Relaxed crystal structures

K3V(O2)4 (I-42m), relaxed in r2SCAN:
{"group": "I-42m", "cell": {"a": 6.703, "c": 7.592}, "sites": [["V", "2a", 0, 0, 0], ["K", "2b", 0, 0, 0.5], ["K", "4d", 0, 0.5, 0.25], ["O", "8i", 0.135, 0.135, 0.1838], ["O", "8i", 0.2043, 0.2043, 0.0134]]}

Tl3VO4 (P63), relaxed in r2SCAN:
{"group": "P6_3", "cell": {"a": 8.666, "c": 5.295}, "sites": [["Tl", "6c", 0.3645, 0.2733, 0], ["V", "2b", "1/3", "2/3", 0.017], ["O", "2b", "1/3", "2/3", 0.3468], ["O", "6c", 0.4798, 0.6031, 0.9135]]}

Ba10V6O25 (P-6), relaxed in r2SCAN:
{"group": "P-6", "cell": {"a": 10.485, "c": 7.87}, "sites": [["Ba", "2h", "1/3", "2/3", 0.2447], ["Ba", "2i", "2/3", "1/3", 0.247], ["Ba", "3j", 0.2252, 0.986, 0], ["Ba", "3k", 0.7382, 0.0158, 0.5], ["V", "3j", 0.4087, 0.3737, 0], ["V", "3k", 0.6066, 0.641, 0.5], ["O", "3j", 0.3341, 0.4871, 0], ["O", "3k", 0.6763, 0.5232, 0.5], ["O", "3j", 0.5966, 0.4698, 0], ["O", "3k", 0.4167, 0.5438, 0.5], ["O", "6l", 0.3561, 0.2638, 0.1766], ["O", "6l", 0.6644, 0.756, 0.3295], ["O", "1a", 0, 0, 0]]}

Tl3VO4 (Imm2), relaxed in r2SCAN:
{"group": "Imm2", "cell": {"a": 8.235, "b": 5.881, "c": 6.497}, "sites": [["V", "2a", 0, 0, 0], ["Tl", "2b", 0, 0.5, 0.5423], ["Tl", "4c", 0.265, 0, 0.5147], ["O", "4c", 0.1711, 0, 0.1481], ["O", "4d", 0, 0.2455, 0.8533]]}

Tl3VO4 (Imm2), relaxed in HSEsol:
{"group": "Imm2", "cell": {"a": 8.135, "b": 5.81, "c": 6.489}, "sites": [["V", "2a", 0, 0, 0], ["Tl", "2b", 0, 0.5, 0.5447], ["Tl", "4c", 0.2641, 0, 0.5107], ["O", "4c", 0.1709, 0, 0.1467], ["O", "4d", 0, 0.2465, 0.8554]]}

Cs3VO3(O2) (Cm), relaxed in r2SCAN:
{"group": "Im", "cell": {"a": 5.147, "b": 12.118, "c": 6.457, "beta": 97.54}, "sites": [["V", "2a", 0, 0, 0], ["Cs", "2a", 0.5215, 0, 0.4759], ["Cs", "4b", 0.0376, 0.2733, 0.4876], ["O", "4b", 0.1011, 0.1149, 0.1469], ["O", "2a", 0.6728, 0, 0.972], ["O", "4b", 0.0828, 0.0609, 0.7351]]}

Tl4V2O7 (P-3m1), relaxed in r2SCAN:
{"group": "P-3m1", "cell": {"a": 5.955, "c": 7.734}, "sites": [["Tl", "2d", "1/3", "2/3", 0.0873], ["Tl", "2d", "1/3", "2/3", 0.5778], ["V", "2c", 0, 0, 0.2327], ["O", "1a", 0, 0, 0], ["O", "6i", 0.1556, 0.8444, 0.3014]]}

AgVO3 (C2/c), relaxed in r2SCAN:
{"group": "C2/c", "cell": {"a": 10.715, "b": 9.983, "c": 5.773, "beta": 110.79}, "sites": [["Ag", "4e", 0, 0.9118, 0.25], ["Ag", "4e", 0, 0.2411, 0.25], ["V", "8f", 0.3152, 0.0832, 0.2663], ["O", "8f", 0.1491, 0.0814, 0.1574], ["O", "8f", 0.3694, 0.2371, 0.3586], ["O", "8f", 0.3687, 0.0324, 0.0204]]}

AuVO3 (Cmcm), relaxed in r2SCAN:
{"group": "Cmcm", "cell": {"a": 12.563, "b": 8.925, "c": 5.795}, "sites": [["Au", "4c", 0, 0.1139, 0.25], ["Au", "4c", 0, 0.7755, 0.25], ["V", "8g", 0.2129, 0.5968, 0.25], ["O", "8e", 0.3302, 0, 0], ["O", "8g", 0.1568, 0.1175, 0.25], ["O", "8g", 0.16, 0.7705, 0.25]]}

AuVO3 (Imma), relaxed in r2SCAN:
{"group": "Imma", "cell": {"a": 5.869, "b": 12.6, "c": 4.534}, "sites": [["Au", "4a", 0, 0, 0], ["V", "4e", 0, 0.25, 0.0345], ["O", "4c", 0.25, 0.25, 0.25], ["O", "8h", 0, 0.143, 0.816]]}

AgVO3 (Cmcm), relaxed in r2SCAN:
{"group": "Cmcm", "cell": {"a": 12.785, "b": 9.025, "c": 5.77}, "sites": [["Ag", "4c", 0, 0.1058, 0.25], ["Ag", "4c", 0, 0.7813, 0.25], ["V", "8g", 0.2141, 0.5955, 0.25], ["O", "8e", 0.3309, 0, 0], ["O", "8g", 0.1578, 0.112, 0.25], ["O", "8g", 0.1614, 0.7644, 0.25]]}

Ag4V2O7 (C2), relaxed in r2SCAN:
{"group": "C2", "cell": {"a": 9.344, "b": 5.154, "c": 7.484, "beta": 85.08}, "sites": [["Ag", "4c", 0.3327, 0.06, 0.0139], ["Ag", "4c", 0.3393, 1.0139, 0.5148], ["V", "4c", 0.0337, 0.0103, 0.2239], ["O", "2a", 0, 0.1107, 0], ["O", "4c", 0.1987, 0.1343, 0.2615], ["O", "4c", 0.9, 0.1252, 0.361], ["O", "4c", 1.0399, 0.6763, 0.2351]]}

Ag3VO4 (P-43n), relaxed in r2SCAN:
{"group": "P-43n", "cell": {"a": 6.102}, "sites": [["V", "2a", 0, 0, 0], ["Ag", "6d", 0.25, 0, 0.5], ["O", "8e", 0.1638, 0.1638, 0.1638]]}

Ag4V2O7 (C2/c), relaxed in r2SCAN:
{"group": "C2/c", "cell": {"a": 9.897, "b": 5.097, "c": 14.674, "beta": 82.46}, "sites": [["Ag", "8f", 0.329, 0.0979, 0.2659], ["Ag", "8f", 0.3425, 0.0095, 0.513], ["V", "8f", 0.0262, 1.0377, 0.362], ["O", "4e", 0, 0.1621, 0.25], ["O", "8f", 0.1815, 0.1505, 0.3866], ["O", "8f", 0.8961, 0.136, 0.4379], ["O", "8f", 0.0284, 0.703, 0.3559]]}
